Relaxed structures from a DFT study of the gas-phase reaction MoO2Br2 + SiCl(OSiH3)3 → MoO(OSi(OSiH3)3)Br2Cl; second reactant: a molecular model of a chloride, surface modeled: silica

They can include metastable forms and fragments. Learned potentials proposed many of the starting structures.

A free molecule (2 Br, 1 Cl, 9 H, 1 Mo, 5 O and 4 Si atoms, singlet), relaxed in ωB97X-D3(BJ):
22
pbc="F F F"
Mo -1.294 -1.481 1.556
Br -3.279 -0.777 0.286
Br 1.055 -2.184 1.921
Cl -1.563 -3.51 0.545
O -1.918 -1.697 3.047
O -0.713 0.267 1.532
Si 0.002 0.716 0.095
O -0.831 1.882 -0.604
Si -2.138 2.212 -1.56
H -2.389 1.072 -2.472
H -3.32 2.476 -0.709
H -1.799 3.423 -2.345
O -0.1 -0.696 -0.719
Si 0.938 -1.589 -1.671
H 2.333 -1.324 -1.249
H 0.747 -1.145 -3.073
H 0.592 -3.014 -1.52
O 1.512 1.168 0.351
Si 2.767 1.06 1.424
H 2.235 0.92 2.798
H 3.546 2.315 1.3
H 3.618 -0.098 1.068
